Relaxed structures: P63/mmc Ti2AlN(0001) on R-3m GaGeTe(0001)

7 cells of Ti2AlN(0001) on 4 of GaGeTe(0001), with [1-540] along [1-210]; the film is strained by +3.0% and +3.0% in the plane and −1.5% along its normal. The learned potential PET-MAD placed the film on the substrate, for up to three pairs of terminations. DFT then relaxed up to 6 Å on each side of the interface, with the rest of the substrate held and the rest of the film rigid, and the same atoms of each slab alone.

The interface (14 Al, 16 Ga, 16 Ge, 14 N, 16 Te and 28 Ti atoms), relaxed in r2SCAN+rVV10:
104
Lattice="8.1077 0 0 -4.0539 7.0215 0 0 0 48" pbc="T T F"
Te 0.008 0.002 7.143
Te 4.062 0.002 7.143
Te -2.019 3.513 7.143
Te 2.035 3.513 7.143
Ga 2.033 1.173 8.4
Ga 6.087 1.173 8.4
Ga 0.007 4.684 8.4
Ga 4.06 4.684 8.4
Ge 2.028 1.17 10.823
Ge 6.082 1.17 10.823
Ge 0.001 4.681 10.823
Ge 4.055 4.681 10.823
Ge 0 2.341 11.635
Ge 4.054 2.341 11.635
Ge -2.027 5.851 11.635
Ge 2.027 5.851 11.635
Ga 0 2.341 14.06
Ga 4.054 2.341 14.06
Ga -2.027 5.851 14.06
Ga 2.027 5.851 14.06
Te 0 0 15.32
Te 4.054 0 15.32
Te -2.027 3.511 15.32
Te 2.027 3.511 15.32
Te 0 2.341 18.886
Te 4.054 2.341 18.886
Te -2.027 5.851 18.886
Te 2.027 5.851 18.886
Ga 0 0 20.145
Ga 4.054 0 20.145
Ga -2.027 3.511 20.145
Ga 2.027 3.511 20.145
Ge 0 0 22.57
Ge 4.054 0 22.57
Ge -2.027 3.511 22.57
Ge 2.027 3.511 22.57
Ge 2.012 1.175 23.383
Ge 6.086 1.159 23.367
Ge -0.006 4.683 23.381
Ge 4.053 4.691 23.366
Ga 6.088 1.177 25.846
Ga 4.112 4.709 25.846
Ga 2.012 1.107 25.88
Ga 0.042 4.621 25.888
Te 4.051 2.345 27.142
Te 2.087 5.812 27.394
Te -1.921 5.851 27.431
Te -0.063 2.282 27.458
Ti 6.509 0.404 29.767
Ti 1.316 1.411 29.803
Ti 4.185 2.413 29.79
Ti -1.025 3.468 29.797
Ti 1.853 4.398 29.803
Ti 4.77 5.437 29.806
Ti -0.415 6.418 29.791
N 5.94 2.086 30.847
N 0.142 0.08 30.873
N 3.048 1.073 30.874
N 0.717 3.07 30.887
N 3.614 4.084 30.858
N -1.597 5.108 30.894
N 1.317 6.086 30.881
Ti 4.793 0.736 32.008
Ti -0.432 1.738 32.011
Ti 2.469 2.742 32.025
Ti 5.361 3.747 32.014
Ti 0.151 4.753 32.024
Ti 3.048 5.76 32.018
Ti -2.164 6.76 32.024
Al 6.523 0.401 34.229
Al 1.311 1.404 34.229
Al 4.207 2.407 34.229
Al -1.006 3.41 34.229
Al 1.89 4.413 34.229
Al 4.786 5.416 34.229
Al -0.426 6.419 34.229
Ti 4.784 0.733 36.413
Ti -0.428 1.736 36.413
Ti 2.467 2.739 36.413
Ti 5.363 3.742 36.413
Ti 0.151 4.745 36.413
Ti 3.046 5.749 36.413
Ti -2.166 6.752 36.413
N 0.151 0.065 37.533
N 3.047 1.067 37.533
N 5.943 2.071 37.533
N 0.731 3.074 37.533
N 3.626 4.077 37.533
N -1.586 5.08 37.533
N 1.31 6.083 37.533
Ti 6.523 0.396 38.676
Ti 1.311 1.399 38.676
Ti 4.207 2.402 38.676
Ti -1.005 3.405 38.676
Ti 1.89 4.408 38.676
Ti 4.786 5.412 38.676
Ti -0.426 6.415 38.676
Al 4.793 0.728 40.878
Al -0.419 1.731 40.878
Al 2.476 2.734 40.878
Al 5.372 3.737 40.878
Al 0.16 4.74 40.878
Al 3.055 5.743 40.878
Al -2.157 6.746 40.878

The strained slab of P63/mmc Ti2AlN(0001) alone (14 Al, 14 N and 28 Ti atoms), relaxed in r2SCAN+rVV10:
56
Lattice="8.1077 0 0 -4.0539 7.0215 0 0 0 25.6" pbc="T T F"
Ti 6.521 0.425 7.239
Ti 1.308 1.428 7.239
Ti 4.204 2.431 7.239
Ti -1.008 3.434 7.239
Ti 1.888 4.438 7.239
Ti 4.783 5.441 7.239
Ti -0.429 6.444 7.239
N 0.161 0.087 8.327
N 3.057 1.09 8.327
N 5.953 2.093 8.327
N 0.74 3.096 8.327
N 3.636 4.099 8.327
N -1.576 5.102 8.327
N 1.319 6.105 8.327
Ti 4.801 0.756 9.467
Ti -0.412 1.759 9.467
Ti 2.484 2.762 9.467
Ti 5.38 3.765 9.467
Ti 0.168 4.768 9.467
Ti 3.063 5.771 9.467
Ti -2.149 6.774 9.467
Al 6.535 0.414 11.683
Al 1.323 1.417 11.683
Al 4.218 2.42 11.683
Al -0.994 3.423 11.683
Al 1.902 4.426 11.683
Al 4.798 5.429 11.683
Al -0.414 6.433 11.683
Ti 4.796 0.746 13.867
Ti -0.416 1.749 13.867
Ti 2.479 2.752 13.867
Ti 5.375 3.756 13.867
Ti 0.163 4.759 13.867
Ti 3.058 5.762 13.867
Ti -2.154 6.765 13.867
N 0.163 0.078 14.987
N 3.059 1.081 14.987
N 5.955 2.084 14.987
N 0.743 3.087 14.987
N 3.638 4.09 14.987
N -1.574 5.093 14.987
N 1.322 6.096 14.987
Ti 6.535 0.409 16.13
Ti 1.323 1.412 16.13
Ti 4.219 2.416 16.13
Ti -0.993 3.419 16.13
Ti 1.902 4.422 16.13
Ti 4.798 5.425 16.13
Ti -0.414 6.428 16.13
Al 4.805 0.741 18.332
Al -0.407 1.744 18.332
Al 2.488 2.747 18.332
Al 5.384 3.75 18.332
Al 0.172 4.753 18.332
Al 3.067 5.756 18.332
Al -2.145 6.76 18.332

The interface (14 Al, 16 Ga, 16 Ge, 14 N, 16 Te and 28 Ti atoms), relaxed in r2SCAN+rVV10:
104
Lattice="8.1077 0 0 -4.0539 7.0215 0 0 0 48" pbc="T T F"
Te 0.008 0.002 7.167
Te 4.062 0.002 7.167
Te -2.019 3.513 7.167
Te 2.035 3.513 7.167
Ga 2.033 1.173 8.424
Ga 6.087 1.173 8.424
Ga 0.007 4.684 8.424
Ga 4.06 4.684 8.424
Ge 2.028 1.17 10.847
Ge 6.082 1.17 10.847
Ge 0.001 4.681 10.847
Ge 4.055 4.681 10.847
Ge 0 2.341 11.659
Ge 4.054 2.341 11.659
Ge -2.027 5.851 11.659
Ge 2.027 5.851 11.659
Ga 0 2.341 14.083
Ga 4.054 2.341 14.083
Ga -2.027 5.851 14.083
Ga 2.027 5.851 14.083
Te 0 0 15.343
Te 4.054 0 15.343
Te -2.027 3.511 15.343
Te 2.027 3.511 15.343
Te 0 2.341 18.909
Te 4.054 2.341 18.909
Te -2.027 5.851 18.909
Te 2.027 5.851 18.909
Ga 0 0 20.169
Ga 4.054 0 20.169
Ga -2.027 3.511 20.169
Ga 2.027 3.511 20.169
Ge 0 0 22.593
Ge 4.054 0 22.593
Ge -2.027 3.511 22.593
Ge 2.027 3.511 22.593
Ge 2.026 1.176 23.388
Ge 6.078 1.172 23.396
Ge 0.005 4.676 23.386
Ge 4.047 4.682 23.392
Ga 6.063 1.175 25.848
Ga 1.934 0.918 25.868
Ga 4.241 4.786 25.881
Ga -0.236 4.856 25.857
Te 3.993 2.261 27.148
Te -0.066 2.411 27.153
Te 2.055 5.865 27.163
Te -2.051 5.84 27.759
Al 4.31 1.483 29.848
Al 1.385 0.529 29.913
Al -0.905 2.504 29.852
Al 2.026 3.514 29.929
Al 4.862 4.495 29.928
Al -0.263 5.548 29.905
Al 2.584 6.549 29.869
Ti -0.316 0.841 32.005
Ti 2.595 1.838 32.025
Ti 5.479 2.829 32.005
Ti 0.266 3.834 32.012
Ti 3.161 4.848 32.041
Ti 0.854 6.853 32.013
Ti -2.047 5.848 32.055
N 3.163 0.167 33.184
N 6.054 1.173 33.182
N 0.842 2.173 33.187
N 3.737 3.182 33.185
N -1.479 4.177 33.179
N 1.413 5.181 33.189
N 4.316 6.194 33.184
Ti 1.41 0.516 34.315
Ti 4.309 1.513 34.312
Ti -0.909 2.518 34.311
Ti 1.987 3.521 34.313
Ti 4.885 4.52 34.319
Ti -0.323 5.525 34.312
Ti 2.574 6.539 34.31
Al -0.321 0.836 36.518
Al 2.574 1.839 36.518
Al 5.47 2.842 36.518
Al 0.258 3.845 36.518
Al 3.154 4.848 36.518
Al -2.059 5.852 36.518
Al 0.837 6.855 36.518
Ti 1.414 0.502 38.725
Ti 4.309 1.505 38.725
Ti -0.903 2.508 38.725
Ti 1.993 3.511 38.725
Ti 4.889 4.514 38.725
Ti -0.324 5.517 38.725
Ti 2.572 6.52 38.725
N 3.149 0.169 39.826
N 6.045 1.172 39.826
N 0.833 2.175 39.826
N 3.729 3.179 39.826
N -1.484 4.182 39.826
N 1.412 5.185 39.826
N 4.308 6.188 39.826
Ti -0.324 0.835 40.932
Ti 2.572 1.838 40.932
Ti 5.467 2.841 40.932
Ti 0.255 3.844 40.932
Ti 3.151 4.847 40.932
Ti -2.061 5.85 40.932
Ti 0.834 6.853 40.932

The strained slab of P63/mmc Ti2AlN(0001) alone (14 Al, 14 N and 28 Ti atoms), relaxed in r2SCAN+rVV10:
56
Lattice="8.1077 0 0 -4.0539 7.0215 0 0 0 25.6" pbc="T T F"
Al 1.447 0.484 7.274
Al 4.343 1.487 7.274
Al -0.869 2.49 7.274
Al 2.026 3.493 7.274
Al 4.922 4.496 7.274
Al -0.29 5.499 7.274
Al 2.605 6.503 7.274
Ti -0.301 0.813 9.454
Ti 2.595 1.816 9.453
Ti 5.49 2.819 9.453
Ti 0.278 3.822 9.454
Ti 3.174 4.825 9.453
Ti -2.038 5.828 9.454
Ti 0.857 6.831 9.454
N 3.175 0.149 10.599
N 6.07 1.152 10.599
N 0.858 2.155 10.599
N 3.754 3.158 10.599
N -1.458 4.161 10.599
N 1.437 5.164 10.599
N 4.333 6.167 10.599
Ti 1.439 0.493 11.717
Ti 4.334 1.496 11.717
Ti -0.878 2.499 11.717
Ti 2.018 3.502 11.717
Ti 4.913 4.505 11.717
Ti -0.299 5.508 11.717
Ti 2.597 6.511 11.717
Al -0.298 0.817 13.918
Al 2.598 1.82 13.918
Al 5.493 2.824 13.918
Al 0.281 3.827 13.918
Al 3.177 4.83 13.918
Al -2.035 5.833 13.918
Al 0.86 6.836 13.918
Ti 1.437 0.483 16.125
Ti 4.332 1.486 16.125
Ti -0.88 2.489 16.125
Ti 2.016 3.492 16.125
Ti 4.912 4.495 16.125
Ti -0.3 5.498 16.125
Ti 2.595 6.501 16.125
N 3.172 0.151 17.226
N 6.068 1.154 17.226
N 0.856 2.157 17.226
N 3.752 3.16 17.226
N -1.46 4.163 17.226
N 1.435 5.166 17.226
N 4.331 6.169 17.226
Ti -0.301 0.816 18.332
Ti 2.595 1.819 18.332
Ti 5.49 2.822 18.332
Ti 0.278 3.825 18.332
Ti 3.174 4.828 18.332
Ti -2.038 5.831 18.332
Ti 0.857 6.834 18.332
